Relaxed surfaces of La2SnO (P4/nmm)

Miller indices refer to the conventional cell with roughly a = 4.8 Å, c = 9.4 Å. A slab's termination, or an adsorbate's site, needn't be the most stable one. Unless it was free, the lattice is the bulk crystal's, which may come from another functional.

A (001) slab (8 La, 4 O and 4 Sn atoms), relaxed in r2SCAN+rVV10:
16
Lattice="4.7533 0 0 0 4.7533 0 0 0 31.2695" pbc="T T F"
La 1.188 1.188 7.898
Sn 3.565 3.565 8.244
O 1.188 1.188 10.18
La 3.565 1.188 10.994
La 1.188 3.565 10.994
O 3.565 3.565 11.764
Sn 1.188 1.188 13.69
La 3.565 3.565 14.144
La 1.188 1.188 17.126
Sn 3.565 3.565 17.58
O 1.188 1.188 19.506
La 3.565 1.188 20.275
La 1.188 3.565 20.275
O 3.565 3.565 21.09
Sn 1.188 1.188 23.025
La 3.565 3.565 23.371

A (001) slab with La2O2 beyond the crystal's formula (6 La, 4 O and 2 Sn atoms), relaxed in r2SCAN+rVV10:
12
Lattice="4.7533 0 0 0 4.7533 0 0 0 26.5082" pbc="T T F"
O 1.188 1.188 7.957
La 3.565 1.188 8.701
La 1.188 3.565 8.701
O 3.565 3.565 9.028
Sn 1.188 1.188 11.32
La 3.565 3.565 11.832
La 1.188 1.188 14.676
Sn 3.565 3.565 15.188
O 1.188 1.188 17.481
La 3.565 1.188 17.808
La 1.188 3.565 17.808
O 3.565 3.565 18.552
